Relaxed point defects in Si13Al4PC15N3 (P3)

Each is one defect in a periodic cell, named by the atoms that it adds and removes. Nearby atoms may have rearranged, and its site needn't be the most stable one. Unless it was free, the lattice is the bulk crystal's, which may come from another functional.

One N vacancy (Al12C45N8P3Si39, charge -1), relaxed in r2SCAN:
107
Lattice="8.0112 4.6253 0 0 9.2505 0 0 0 15.13" pbc="T T T"
Al 2.692 7.768 0.034
C 2.643 1.62 1.725
C 0.026 6.195 1.824
C 5.347 6.182 1.825
C 5.403 9.262 1.841
C 0.009 0.015 1.895
C 2.678 4.669 1.895
C 0.006 3.095 1.979
C 5.346 3.095 1.962
C 2.72 7.808 2.046
Si 0.896 1.558 2.492
Si 3.573 3.102 2.489
Si 0.897 4.618 2.502
Si 6.235 4.612 2.495
Si 3.555 6.22 2.519
Si 0.931 7.745 2.514
Si 6.241 7.731 2.5
Si 3.631 9.449 2.505
Si 6.223 10.805 2.493
N 0.96 1.47 4.274
N 3.52 3.072 4.269
N 0.882 4.624 4.28
N 6.233 4.625 4.273
N 3.58 6.11 4.286
N 0.854 7.676 4.281
N 6.17 7.686 4.281
N 6.244 10.746 4.269
Al 4.366 10.651 4.815
Al 1.774 3.057 4.992
Al 4.45 4.58 4.998
Al 7.135 6.146 4.99
Al 1.789 6.156 5
Al 7.101 9.217 4.994
Al 7.096 12.307 4.998
Al 4.353 7.693 5.092
Al 1.88 9.137 5.05
C 4.427 10.741 6.889
C 1.765 3.055 6.959
C 4.445 4.583 6.963
C 1.776 6.139 6.97
C 7.119 6.136 6.961
C 4.468 7.642 7.041
C 1.749 9.222 7.011
C 7.114 9.214 6.96
C 7.105 12.299 6.961
Si 3.557 3.04 7.534
Si 3.554 9.21 7.548
Si 6.203 10.76 7.531
Si 0.879 1.52 7.572
Si 0.882 4.598 7.56
Si 6.225 4.597 7.558
Si 3.559 6.127 7.582
Si 0.876 7.683 7.572
Si 6.237 7.675 7.581
C 0.883 1.537 9.481
C 3.56 3.067 9.456
C 0.887 4.611 9.471
C 6.228 4.611 9.469
C 3.554 6.149 9.484
C 0.886 7.695 9.479
C 6.24 7.698 9.486
C 3.559 9.235 9.469
C 6.219 10.78 9.456
Si 0 3.079 10.099
Si 2.669 4.614 10.076
Si 5.341 6.16 10.071
Si 2.669 7.701 10.09
Si 5.338 9.243 10.076
Si 2.671 10.783 10.063
Si 8.005 10.784 10.062
Si 5.337 12.325 10.082
Si 8.009 13.871 10.079
C 2.67 1.553 11.95
C 0 0.009 11.982
C 0.001 3.092 12.021
C 5.343 3.092 12.014
C 2.673 4.637 11.977
C 0.004 6.177 11.951
C 5.344 6.175 11.957
C 2.674 7.72 12.016
C 5.344 9.258 11.981
Si 1.804 3.096 12.59
Si 4.451 4.663 12.6
Si 1.767 6.174 12.604
Si 7.104 6.166 12.604
Si 4.475 7.71 12.602
Si 1.781 9.288 12.598
Si 7.127 9.291 12.598
Si 4.432 10.791 12.593
Si 7.147 12.335 12.599
C 1.907 3.085 14.468
C 4.433 4.784 14.501
C 1.694 6.135 14.513
C 7.022 6.108 14.506
C 4.588 7.682 14.502
C 1.76 9.418 14.492
C 7.118 9.417 14.488
C 4.347 10.736 14.484
C 7.257 12.308 14.5
Si 0.01 0.021 15.128
P 2.658 1.592 15.059
Al 0.004 3.109 15.117
Al 5.342 3.099 15.109
Si 2.677 4.659 15.128
P 0.013 6.195 15.097
P 5.344 6.19 15.1
Si 5.359 9.271 15.111

One C vacancy (Al12C44N9P3Si39, charge -4), loosely relaxed in r2SCAN:
107
Lattice="8.0112 4.6253 0 0 9.2505 0 0 0 15.13" pbc="T T T"
Si 0.008 0.025 0.039
Al 5.344 3.093 -0.001
Si 2.666 4.625 0.04
Al 2.672 7.718 0.004
Si 5.363 9.254 0.037
P 8.008 10.806 0.002
Al 8.003 7.695 0.257
C 0.003 6.195 1.816
C 5.317 6.17 1.805
C 2.694 10.787 1.817
C 2.677 4.637 1.908
C 0.017 9.253 1.899
C 5.334 9.26 1.903
C 5.346 3.09 1.974
C 2.673 7.715 1.969
Si 0.753 1.832 2.422
Si 6.541 7.759 2.426
Si 3.557 3.094 2.473
Si 0.757 4.329 2.481
Si 6.247 4.633 2.465
Si 3.553 6.17 2.465
Si 0.895 7.724 2.465
Si 3.568 9.247 2.467
Si 6.233 10.785 2.472
N 0.901 1.517 4.333
N 3.552 3.068 4.274
N 6.227 4.641 4.269
N 0.912 4.657 4.344
N 3.579 6.159 4.272
N 0.876 7.697 4.272
N 6.205 7.703 4.328
N 3.557 9.265 4.27
N 6.248 10.787 4.274
Al 1.754 3.075 4.938
Al 7.133 6.185 4.942
Al 7.136 9.224 4.936
Al 4.447 4.616 4.961
Al 1.787 6.164 4.962
Al 4.458 7.708 4.955
Al 1.769 9.25 4.954
Al 4.457 10.786 4.961
Al 7.119 12.335 4.961
C 1.78 3.069 6.954
C 4.446 4.609 6.952
C 7.115 6.15 6.956
C 1.781 6.158 6.959
C 4.442 7.694 6.956
C 1.78 9.229 6.956
C 7.118 9.238 6.953
C 4.449 10.776 6.952
C 7.117 12.32 6.952
Si 0.887 1.534 7.54
Si 3.555 3.073 7.548
Si 0.888 4.612 7.543
Si 6.23 4.617 7.548
Si 3.555 6.162 7.549
Si 6.233 7.701 7.542
Si 3.557 9.235 7.549
Si 6.231 10.778 7.549
Si 0.895 7.7 7.55
C 0.887 1.537 9.464
C 3.563 3.078 9.468
C 0.889 4.616 9.466
C 6.229 4.615 9.467
C 3.558 6.162 9.469
C 0.89 7.705 9.469
C 6.232 7.703 9.465
C 3.561 9.242 9.467
C 6.228 10.789 9.469
Si 0.002 0.001 10.087
Si 0 3.08 10.099
Si 2.668 4.623 10.086
Si 0.003 6.162 10.076
Si 5.342 6.167 10.075
Si 2.67 7.707 10.1
Si 5.343 9.245 10.084
Si 2.668 10.788 10.072
Si 5.341 12.333 10.098
C 2.671 1.543 11.95
C 0.002 0.006 11.979
C 0.002 3.086 12.017
C 5.343 3.087 12.014
C 2.668 4.627 11.979
C 0.004 6.169 11.954
C 5.343 6.172 11.952
C 2.672 7.711 12.022
C 5.344 9.25 11.979
Si 1.803 3.077 12.639
Si 4.447 4.658 12.62
Si 1.761 6.156 12.622
Si 7.103 6.164 12.636
Si 4.481 7.704 12.62
Si 1.779 9.286 12.619
Si 7.125 9.28 12.642
Si 4.434 10.783 12.62
Si 7.149 12.331 12.622
C 1.925 3.043 14.501
C 4.424 4.771 14.495
C 1.679 6.095 14.509
C 7.012 6.087 14.498
C 4.586 7.672 14.503
C 1.764 9.401 14.504
C 7.1 9.408 14.504
C 4.357 10.716 14.495
C 7.26 12.306 14.496
P 2.678 1.559 15.128
P 5.343 6.175 15.128

One C vacancy (Al12C44N9P3Si39, charge -2), loosely relaxed in r2SCAN:
107
Lattice="8.0112 4.6253 0 0 9.2505 0 0 0 15.13" pbc="T T T"
Si 0.027 0.019 0.036
P 2.759 10.681 0.066
C 5.308 6.212 1.815
C 8.004 10.821 1.82
C 2.696 1.617 1.931
C 2.655 4.67 1.891
C 2.624 7.805 1.888
C 5.337 9.279 1.893
C 5.326 3.126 1.985
C 7.954 4.661 1.97
C 8.007 7.725 1.97
Si 3.501 6.253 2.434
Si 0.879 1.566 2.501
Si 3.566 3.142 2.521
Si 0.877 4.63 2.482
Si 6.2 4.648 2.507
Si 6.237 7.742 2.481
Si 0.881 7.765 2.476
Si 3.545 9.277 2.489
Si 6.204 10.832 2.482
N 3.546 6.196 4.24
N 0.895 1.548 4.298
N 3.54 3.116 4.308
N 0.879 4.654 4.272
N 6.196 4.673 4.301
N 0.862 7.714 4.273
N 6.208 7.713 4.272
N 3.559 9.279 4.285
N 6.237 10.798 4.272
Al 1.766 3.096 5
Al 4.427 4.655 4.994
Al 1.768 6.185 4.978
Al 7.116 6.18 4.999
Al 4.436 7.722 4.982
Al 1.773 9.252 4.99
Al 7.111 9.255 4.986
Al 4.445 10.814 4.99
Al 7.099 12.356 4.983
C 1.777 6.143 6.948
C 1.775 3.061 6.967
C 4.447 4.6 6.954
C 7.12 6.146 6.967
C 4.449 7.681 6.951
C 1.778 9.227 6.958
C 7.117 9.228 6.956
C 4.448 10.77 6.957
C 7.115 12.312 6.951
Si 0.889 1.521 7.575
Si 3.561 3.064 7.568
Si 0.888 4.604 7.566
Si 6.229 4.603 7.565
Si 3.561 6.138 7.553
Si 0.888 7.689 7.558
Si 6.231 7.69 7.567
Si 3.562 9.227 7.561
Si 6.227 10.776 7.563
C 3.572 6.118 9.436
C 0.896 1.513 9.48
C 3.567 3.048 9.472
C 0.892 4.596 9.47
C 6.241 4.592 9.467
C 0.897 7.68 9.456
C 6.239 7.685 9.472
C 3.568 9.214 9.459
C 6.231 10.77 9.467
Si 0.009 3.056 10.109
Si 2.677 4.59 10.085
Si 0.005 6.146 10.074
Si 5.348 6.138 10.072
Si 2.688 7.657 10.057
Si 0.015 9.222 10.103
Si 5.346 9.229 10.089
Si 2.678 10.75 10.099
Si 5.346 12.313 10.103
C 2.716 7.606 11.907
C 0.016 3.051 12.026
C 2.674 4.576 11.984
C 0.005 6.146 11.951
C 5.359 6.142 11.952
C 0.023 9.217 11.993
C 5.351 9.234 11.983
C 2.684 10.729 11.977
C 5.347 12.319 12.017
Si 1.824 3.007 12.629
Si 4.452 4.636 12.607
Si 1.777 6.127 12.591
Si 7.119 6.119 12.62
Si 4.472 7.678 12.593
Si 1.847 9.125 12.649
Si 7.135 9.253 12.61
Si 4.444 10.769 12.64
Si 7.152 12.312 12.623
C 1.928 2.97 14.518
C 4.411 4.789 14.501
C 1.685 6.144 14.489
C 6.983 6.093 14.51
C 4.529 7.715 14.486
C 7.134 9.372 14.508
C 4.452 10.783 14.518
C 7.218 12.286 14.509
Al 2.494 8.123 14.923
Al 0.024 3.042 15.106
Al 5.358 3.138 15.124
Si 2.657 4.64 15.112
P 0.006 6.19 15.073
P 5.294 6.219 15.076
Si 5.359 9.275 15.105

One C vacancy (Al12C44N9P3Si39, charge -3, atomic moments summing to 0.4 μB), loosely relaxed in r2SCAN:
107
Lattice="8.0112 4.6253 0 0 9.2505 0 0 0 15.13" pbc="T T T"
Si 0.006 0.021 0.029
Si 2.658 4.624 0.037
Si 5.354 9.258 0.023
Al 7.978 7.692 0.205
C 0.002 6.184 1.814
C 5.339 6.179 1.819
C 2.704 10.785 1.813
C 0.018 0.027 1.906
C 2.654 4.626 1.905
C 5.325 9.278 1.894
C 5.348 3.096 1.971
C 2.672 7.711 1.967
Si 0.84 1.797 2.444
Si 6.511 7.83 2.42
Si 3.565 3.1 2.477
Si 0.726 4.321 2.522
Si 6.245 4.633 2.474
Si 3.548 6.166 2.474
Si 0.897 7.722 2.473
Si 3.567 9.239 2.471
Si 6.234 10.796 2.476
N 0.901 1.515 4.315
N 3.552 3.066 4.275
N 6.23 4.637 4.272
N 0.918 4.653 4.348
N 3.579 6.156 4.27
N 0.878 7.695 4.271
N 6.219 7.689 4.297
N 3.562 9.261 4.267
N 6.25 10.785 4.274
Al 7.137 9.221 4.943
Al 1.761 3.073 4.958
Al 4.449 4.615 4.97
Al 1.791 6.164 4.973
Al 7.132 6.175 4.96
Al 4.467 7.703 4.955
Al 1.774 9.245 4.962
Al 4.459 10.784 4.969
Al 7.121 12.332 4.97
C 4.446 7.696 6.95
C 1.783 3.069 6.96
C 4.447 4.613 6.954
C 1.782 6.159 6.961
C 7.117 6.151 6.959
C 1.782 9.233 6.954
C 7.118 9.24 6.952
C 4.449 10.777 6.953
C 7.121 12.321 6.955
Si 0.888 1.534 7.545
Si 0.889 4.614 7.547
Si 6.233 7.702 7.543
Si 3.56 3.074 7.552
Si 6.23 4.615 7.552
Si 3.557 6.165 7.552
Si 0.897 7.702 7.554
Si 3.559 9.234 7.55
Si 6.231 10.781 7.55
C 0.888 1.537 9.464
C 3.562 3.078 9.469
C 0.887 4.615 9.468
C 6.229 4.616 9.469
C 3.558 6.161 9.47
C 0.891 7.705 9.47
C 6.233 7.705 9.463
C 3.56 9.242 9.467
C 6.229 10.787 9.468
Si 0.002 0.001 10.084
Si -0.001 3.079 10.097
Si 2.667 4.622 10.085
Si 0.002 6.164 10.074
Si 5.342 6.168 10.072
Si 2.671 7.707 10.097
Si 5.342 9.246 10.083
Si 2.668 10.789 10.073
Si 5.341 12.331 10.093
C 0.001 0.007 11.979
C 2.67 1.545 11.953
C 5.342 3.088 12.013
C 2.667 4.625 11.983
C 0.002 6.168 11.955
C 5.341 6.17 11.951
C 2.671 7.71 12.023
C 8.01 7.712 12.016
C 5.344 9.253 11.979
Si 1.796 3.076 12.634
Si 4.446 4.658 12.618
Si 1.759 6.155 12.619
Si 7.101 6.163 12.626
Si 4.48 7.705 12.613
Si 1.778 9.285 12.613
Si 7.123 9.279 12.634
Si 4.433 10.785 12.613
Si 7.148 12.332 12.616
C 1.905 3.04 14.512
C 4.418 4.773 14.5
C 1.677 6.094 14.507
C 7.01 6.084 14.494
C 4.584 7.67 14.503
C 1.762 9.396 14.503
C 7.098 9.406 14.505
C 4.353 10.722 14.492
C 7.258 12.304 14.496
P 2.676 1.554 15.114
Al 5.344 3.096 15.124
P 5.342 6.175 15.123
Al 2.671 7.714 15.127
P 8.009 10.806 15.128

One C vacancy (Al12C44N9P3Si39, charge -1, atomic moments summing to 0.5 μB), loosely relaxed in r2SCAN:
107
Lattice="8.0112 4.6253 0 0 9.2505 0 0 0 15.13" pbc="T T T"
Si 7.993 4.629 0.007
P 2.69 10.772 0.094
C 5.328 6.21 1.813
C 8.01 10.823 1.82
C 2.703 1.635 1.942
C 2.666 4.677 1.894
C 7.996 4.669 1.921
C 2.64 7.807 1.875
C 5.34 9.28 1.897
C 0.001 3.109 1.969
C 5.342 3.128 1.981
Si 3.52 6.252 2.441
Si 0.887 1.584 2.515
Si 3.584 3.155 2.534
Si 0.886 4.635 2.489
Si 6.221 4.651 2.497
Si 6.245 7.746 2.491
Si 0.899 7.76 2.474
Si 3.553 9.286 2.499
Si 6.212 10.832 2.489
N 3.559 6.203 4.239
N 0.9 1.552 4.297
N 3.551 3.124 4.312
N 0.887 4.658 4.272
N 6.221 4.674 4.283
N 0.871 7.719 4.262
N 6.214 7.716 4.275
N 3.561 9.283 4.283
N 6.242 10.8 4.272
Al 1.775 3.102 5.007
Al 4.444 4.66 4.995
Al 1.778 6.187 4.981
Al 7.123 6.186 5.005
Al 4.442 7.729 4.99
Al 1.778 9.256 4.995
Al 7.117 9.258 4.992
Al 4.451 10.817 4.997
Al 7.109 12.354 4.985
C 1.779 6.144 6.949
C 1.776 3.061 6.97
C 4.451 4.602 6.956
C 7.119 6.146 6.969
C 4.449 7.684 6.956
C 1.778 9.227 6.96
C 7.118 9.228 6.958
C 4.449 10.77 6.96
C 7.117 12.312 6.951
Si 0.888 1.522 7.573
Si 3.561 3.062 7.569
Si 0.889 4.605 7.565
Si 6.231 4.602 7.566
Si 3.561 6.14 7.554
Si 0.889 7.689 7.558
Si 6.231 7.691 7.568
Si 3.56 9.229 7.563
Si 6.227 10.776 7.562
C 3.567 6.119 9.442
C 0.889 1.512 9.48
C 3.561 3.045 9.478
C 0.89 4.595 9.47
C 6.235 4.587 9.469
C 0.895 7.678 9.458
C 6.235 7.684 9.473
C 3.562 9.213 9.465
C 6.228 10.769 9.467
Si 0.004 3.057 10.103
Si 2.673 4.589 10.083
Si 0.001 6.143 10.069
Si 5.345 6.136 10.066
Si 2.683 7.658 10.059
Si 0.009 9.219 10.092
Si 5.341 9.229 10.083
Si 2.668 10.748 10.099
Si 5.339 12.307 10.101
C 5.356 6.134 11.948
C 2.71 7.606 11.923
C 0.007 3.054 12.026
C 2.67 4.572 11.985
C 0.009 9.21 11.989
C 5.343 9.232 11.983
C 2.663 10.723 11.993
C 8.01 10.769 11.95
C 5.334 12.307 12.025
Si 1.812 3.016 12.63
Si 4.449 4.631 12.603
Si 1.769 6.117 12.583
Si 7.115 6.121 12.6
Si 4.479 7.671 12.581
Si 1.818 9.114 12.64
Si 7.124 9.254 12.604
Si 4.422 10.754 12.636
Si 7.137 12.302 12.607
C 1.916 3.033 14.523
C 4.421 4.785 14.502
C 1.676 6.135 14.485
C 7.006 6.098 14.497
C 4.552 7.699 14.481
C 7.112 9.384 14.505
C 4.387 10.741 14.526
C 7.218 12.279 14.504
Al 2.542 7.984 14.919
Al 0.014 3.076 15.108
Al 5.328 3.115 15.125
Si 2.665 4.659 15.119
P 0.001 6.18 15.082
P 5.315 6.205 15.081
Si 5.35 9.267 15.117

One Si vacancy (Al12C45N9P3Si38, charge -4), relaxed in r2SCAN:
107
Lattice="8.0112 4.6253 0 0 9.2505 0 0 0 15.13" pbc="T T T"
Al 5.345 3.107 0.013
Si 8.007 4.641 0.019
Al 2.665 7.708 0.003
Si 5.357 9.259 0.02
P 8.001 10.824 0.036
Al 0.017 3.13 0.101
Si 2.671 4.641 0.083
C 7.944 10.908 1.747
C 2.669 1.541 1.826
C 5.327 6.18 1.824
C 2.792 4.623 1.859
C 0.02 9.235 1.906
C 5.343 9.246 1.9
C 7.966 7.628 1.973
C 2.673 7.706 1.969
C 5.339 12.313 1.987
Si 0.834 1.593 2.481
Si 3.55 3.144 2.471
Si 6.231 4.596 2.472
Si 3.515 6.12 2.468
Si 0.882 7.652 2.459
Si 6.305 7.704 2.48
Si 3.56 9.228 2.477
Si 6.282 10.79 2.461
N 0.911 1.499 4.288
N 3.551 3.055 4.279
N 6.231 4.634 4.276
N 3.575 6.152 4.276
N 0.876 7.682 4.269
N 6.192 7.688 4.287
N 3.559 9.257 4.272
N 6.246 10.767 4.27
N 0.89 4.609 4.575
Al 1.752 3.102 4.953
Al 4.432 4.606 4.959
Al 1.757 6.105 4.954
Al 7.133 6.174 4.958
Al 4.44 7.69 4.966
Al 1.77 9.22 4.961
Al 7.167 9.224 4.952
Al 4.463 10.789 4.959
Al 7.122 12.308 4.959
C 1.792 3.043 6.976
C 4.444 4.612 6.954
C 1.79 6.178 6.975
C 7.118 6.156 6.954
C 4.444 7.696 6.957
C 1.776 9.233 6.954
C 7.087 9.237 6.974
C 4.449 10.779 6.953
C 7.117 12.32 6.953
Si 0.894 1.535 7.55
Si 3.554 3.07 7.55
Si 0.887 4.612 7.494
Si 6.228 4.616 7.544
Si 3.557 9.24 7.546
Si 3.55 6.165 7.553
Si 0.896 7.698 7.553
Si 6.227 7.708 7.551
Si 6.226 10.777 7.55
C 0.888 4.621 9.45
C 0.885 1.54 9.469
C 3.565 3.084 9.469
C 6.228 4.621 9.464
C 3.56 6.166 9.473
C 0.888 7.713 9.472
C 6.23 7.706 9.47
C 3.558 9.248 9.466
C 6.224 10.797 9.47
Si 2.668 1.548 10.071
Si 0.002 3.092 10.091
Si 5.338 3.087 10.095
Si 2.664 4.627 10.079
Si 8.01 4.632 10.08
Si 0.001 6.164 10.066
Si 5.341 6.171 10.071
Si 2.669 7.711 10.096
Si 5.342 9.254 10.082
C 0.001 6.179 11.947
C 5.344 6.18 11.944
C 0.001 0.017 11.968
C 2.671 1.553 11.954
C 0.002 3.098 12.014
C 5.34 3.095 12.006
C 2.668 4.637 11.977
C 2.67 7.719 12.017
C 5.341 9.262 11.98
Si 1.804 3.09 12.63
Si 4.452 4.668 12.614
Si 1.756 6.163 12.632
Si 7.103 6.171 12.621
Si 4.477 7.709 12.615
Si 1.775 9.29 12.616
Si 7.124 9.293 12.629
Si 4.432 10.794 12.618
Si 7.145 12.345 12.608
C 1.916 3.053 14.506
C 4.433 4.781 14.474
C 1.673 6.101 14.504
C 7.023 6.11 14.491
C 4.583 7.675 14.499
C 1.76 9.402 14.502
C 7.098 9.411 14.502
C 4.349 10.723 14.504
C 7.248 12.317 14.462
P 2.665 1.565 15.121
P 5.346 6.175 15.114

One Si vacancy (Al12C45N9P3Si38, charge -3, atomic moments summing to 0.5 μB), relaxed in r2SCAN:
107
Lattice="8.0112 4.6253 0 0 9.2505 0 0 0 15.13" pbc="T T T"
Al 0.021 3.138 0.023
Al 5.347 3.109 0.008
Si 8.01 4.639 0.007
Al 2.666 7.708 -0.002
Si 5.355 9.264 0.014
P 8.004 10.828 0.029
Si 2.674 4.645 0.065
C 5.342 6.178 1.826
C 2.68 10.794 1.829
C 7.943 10.9 1.752
C 2.783 4.616 1.854
C 7.932 7.562 1.924
C 0.012 9.248 1.9
C 5.342 9.257 1.9
C 2.674 7.707 1.968
C 5.341 12.32 1.984
Si 0.883 1.549 2.506
Si 3.561 3.138 2.482
Si 6.229 4.595 2.482
Si 3.503 6.126 2.481
Si 0.886 7.65 2.466
Si 6.251 7.727 2.508
Si 3.56 9.226 2.487
Si 6.278 10.802 2.471
N 0.915 1.503 4.288
N 3.552 3.056 4.28
N 6.232 4.638 4.277
N 3.57 6.15 4.275
N 0.873 7.681 4.266
N 6.195 7.693 4.289
N 3.56 9.257 4.275
N 6.245 10.771 4.273
N 0.877 4.591 4.521
Al 1.758 3.106 4.973
Al 4.434 4.607 4.969
Al 1.744 6.09 4.953
Al 7.132 6.172 4.974
Al 4.434 7.69 4.979
Al 1.773 9.214 4.973
Al 7.165 9.234 4.974
Al 4.463 10.789 4.969
Al 7.121 12.311 4.968
C 1.791 3.047 6.98
C 4.445 4.612 6.955
C 1.785 6.17 6.968
C 7.119 6.158 6.959
C 4.443 7.695 6.959
C 1.776 9.233 6.956
C 7.09 9.238 6.98
C 4.448 10.779 6.955
C 7.117 12.32 6.955
Si 0.886 4.612 7.514
Si 6.228 4.615 7.548
Si 3.557 9.241 7.55
Si 0.894 1.535 7.556
Si 3.555 3.071 7.555
Si 3.548 6.163 7.553
Si 0.895 7.696 7.553
Si 6.226 7.709 7.556
Si 6.224 10.779 7.556
C 0.885 1.541 9.471
C 3.565 3.085 9.471
C 0.889 4.622 9.459
C 6.229 4.622 9.466
C 3.559 6.167 9.471
C 0.889 7.712 9.471
C 6.231 7.708 9.472
C 3.558 9.247 9.467
C 6.225 10.797 9.472
Si 0 0.005 10.079
Si 2.67 1.547 10.069
Si 0.002 3.091 10.091
Si 5.339 3.087 10.094
Si 2.667 4.629 10.078
Si 0.001 6.167 10.066
Si 5.341 6.172 10.068
Si 2.669 7.711 10.095
Si 5.341 9.255 10.081
C 0.001 6.181 11.948
C 5.346 6.182 11.944
C 0.002 0.018 11.97
C 2.673 1.554 11.953
C 0.004 3.1 12.018
C 5.34 3.096 12.008
C 2.671 4.638 11.978
C 2.671 7.72 12.019
C 5.341 9.263 11.981
Si 1.809 3.09 12.619
Si 4.455 4.669 12.608
Si 1.757 6.165 12.626
Si 7.104 6.171 12.612
Si 4.478 7.711 12.61
Si 1.778 9.291 12.611
Si 7.122 9.298 12.62
Si 4.434 10.796 12.613
Si 7.145 12.346 12.604
C 1.923 3.056 14.501
C 4.436 4.783 14.475
C 1.673 6.101 14.503
C 7.025 6.113 14.495
C 4.584 7.678 14.5
C 1.763 9.404 14.502
C 7.097 9.419 14.5
C 4.35 10.727 14.506
C 7.248 12.318 14.463
P 2.669 1.564 15.113
P 5.345 6.179 15.103

One P vacancy (Al12C45N9P2Si39, charge -5), relaxed in r2SCAN:
107
Lattice="8.0112 4.6253 0 0 9.2505 0 0 0 15.13" pbc="T T T"
C 0.003 6.173 1.827
C 5.343 6.176 1.821
C 2.674 4.639 1.901
C 8.008 4.63 1.898
C 5.35 9.255 1.903
C 0.009 3.072 1.985
C 5.325 3.097 1.984
C 2.687 7.733 1.983
C 2.674 1.549 2.116
Si 0.94 1.543 2.483
Si 3.536 3.047 2.485
Si 0.897 4.599 2.462
Si 6.232 4.603 2.468
Si 3.537 6.184 2.468
Si 0.914 7.73 2.463
Si 6.257 7.728 2.468
Si 3.542 9.299 2.488
Si 6.205 10.807 2.464
N 0.858 1.523 4.334
N 3.563 3.114 4.333
N 0.889 4.639 4.274
N 6.226 4.645 4.278
N 3.579 6.157 4.278
N 0.875 7.695 4.274
N 6.214 7.693 4.279
N 3.587 9.227 4.336
N 6.245 10.783 4.275
Al 1.777 3.067 4.971
Al 4.453 4.625 4.989
Al 1.787 6.163 4.971
Al 7.115 6.164 4.99
Al 4.451 7.698 4.99
Al 1.788 9.247 4.974
Al 7.118 9.237 4.97
Al 4.441 10.795 4.973
Al 7.113 12.336 4.97
C 1.778 6.153 6.949
C 7.115 9.235 6.949
C 7.116 12.323 6.948
C 1.772 3.071 6.954
C 4.448 4.617 6.957
C 7.111 6.152 6.958
C 4.45 7.69 6.958
C 1.776 9.232 6.955
C 4.45 10.781 6.955
Si 0.885 1.531 7.562
Si 3.558 3.077 7.562
Si 0.887 4.613 7.565
Si 6.223 4.617 7.564
Si 3.561 6.161 7.564
Si 0.89 7.7 7.564
Si 6.229 7.695 7.565
Si 3.56 9.239 7.563
Si 6.226 10.786 7.565
C 6.224 4.615 9.45
C 3.557 6.167 9.45
C 0.886 1.534 9.453
C 3.558 3.081 9.454
C 0.887 4.617 9.465
C 0.891 7.703 9.463
C 6.236 7.702 9.45
C 3.562 9.244 9.453
C 6.228 10.789 9.465
Si 0 3.072 10.113
Si 5.332 3.086 10.112
Si 2.676 4.629 10.095
Si 8.002 4.625 10.094
Si 0 6.165 10.097
Si 5.34 6.165 10.081
Si 2.678 7.71 10.111
Si 5.343 9.242 10.095
Si 2.671 10.79 10.102
C 2.673 1.543 11.936
C 0.002 3.074 11.994
C 5.332 3.094 11.995
C 2.679 4.646 11.954
C 7.994 4.624 11.95
C 0.003 6.17 11.969
C 5.342 6.171 11.952
C 2.681 7.72 11.99
C 5.356 9.242 11.954
Si 4.44 4.65 12.607
Si 1.777 6.178 12.642
Si 7.115 6.154 12.607
Si 4.476 7.718 12.608
Si 7.131 9.261 12.642
Si 7.124 12.331 12.641
Si 1.821 3.088 12.677
Si 1.764 9.292 12.667
Si 4.43 10.769 12.676
C 1.843 3.217 14.417
C 1.653 9.275 14.415
C 4.512 10.692 14.42
C 4.423 4.782 14.502
C 7.016 6.079 14.502
C 1.709 6.172 14.535
C 4.599 7.675 14.502
C 7.151 9.341 14.533
C 7.175 12.28 14.536
Al 0.111 3.041 15.092
Al 5.238 3.024 15.095
Si 2.631 4.618 15.078
P 0 6.176 15.069
P 5.343 6.179 15.067
Al 2.664 7.845 15.094
Si 0.042 9.231 15.08
Si 5.349 9.313 15.078

One P vacancy (Al12C45N9P2Si39, charge -4, atomic moments summing to 0.5 μB), relaxed in r2SCAN:
107
Lattice="8.0112 4.6253 0 0 9.2505 0 0 0 15.13" pbc="T T T"
C 0.004 6.175 1.824
C 5.344 6.176 1.824
C 0.001 0.013 1.906
C 2.675 4.635 1.898
C 5.346 9.256 1.904
C 0.005 3.078 1.987
C 5.329 3.095 1.978
C 2.687 7.73 1.985
C 2.671 1.548 2.107
Si 0.941 1.554 2.5
Si 3.537 3.044 2.49
Si 0.897 4.6 2.47
Si 6.23 4.604 2.475
Si 3.539 6.18 2.475
Si 0.915 7.729 2.472
Si 6.254 7.73 2.478
Si 3.54 9.299 2.498
Si 6.206 10.807 2.47
N 0.858 1.526 4.339
N 3.565 3.112 4.331
N 0.89 4.641 4.275
N 6.228 4.646 4.279
N 3.58 6.157 4.279
N 0.874 7.698 4.275
N 6.212 7.694 4.282
N 3.585 9.228 4.338
N 6.246 10.783 4.276
Al 1.779 3.07 4.976
Al 4.453 4.624 4.993
Al 1.787 6.165 4.975
Al 7.114 6.166 4.996
Al 4.449 7.7 4.996
Al 7.118 9.238 4.974
Al 1.788 9.25 4.98
Al 4.442 10.795 4.978
Al 7.113 12.336 4.975
C 1.773 3.071 6.957
C 4.449 4.62 6.961
C 1.777 6.155 6.951
C 7.109 6.154 6.963
C 4.451 7.691 6.962
C 1.777 9.235 6.959
C 7.116 9.237 6.95
C 4.449 10.781 6.958
C 7.117 12.323 6.951
Si 0.883 1.533 7.562
Si 3.559 3.078 7.559
Si 0.887 4.613 7.562
Si 6.225 4.618 7.564
Si 3.559 6.162 7.564
Si 0.891 7.702 7.563
Si 6.229 7.698 7.565
Si 3.56 9.239 7.562
Si 6.225 10.785 7.562
C 0.885 1.536 9.456
C 3.559 3.081 9.455
C 0.887 4.617 9.463
C 6.226 4.615 9.454
C 3.557 6.166 9.454
C 0.89 7.701 9.465
C 6.234 7.702 9.452
C 3.562 9.244 9.457
C 6.228 10.79 9.463
Si 2.67 1.541 10.09
Si 5.333 3.085 10.105
Si 2.674 4.627 10.089
Si 8.004 4.624 10.085
Si 5.34 6.165 10.075
Si 2.676 7.709 10.101
Si 8.008 7.701 10.106
Si 5.344 9.243 10.089
Si 8.01 10.788 10.087
C 2.672 1.55 11.937
C 5.341 6.168 11.949
C 5.332 3.092 11.993
C 2.677 4.641 11.953
C 7.995 4.622 11.955
C 0.001 6.168 11.962
C 2.679 7.713 11.993
C 8.008 7.7 11.991
C 5.352 9.241 11.953
Si 4.44 4.649 12.605
Si 1.773 6.166 12.626
Si 7.109 6.158 12.603
Si 4.479 7.714 12.604
Si 1.775 9.294 12.614
Si 7.127 9.263 12.632
Si 7.124 12.327 12.623
Si 1.809 3.09 12.667
Si 4.434 10.77 12.665
C 1.83 3.187 14.419
C 1.662 9.252 14.406
C 4.5 10.692 14.422
C 4.424 4.779 14.499
C 7.014 6.095 14.5
C 1.706 6.162 14.521
C 4.605 7.674 14.498
C 7.143 9.355 14.525
C 7.213 12.295 14.516
Si 0.018 0.012 15.112
Al 5.247 3.032 15.098
Al 0.091 3.064 15.101
Si 2.636 4.596 15.085
P 0.007 6.171 15.073
P 5.341 6.176 15.076
Al 2.694 7.806 15.115
Si 5.349 9.31 15.089
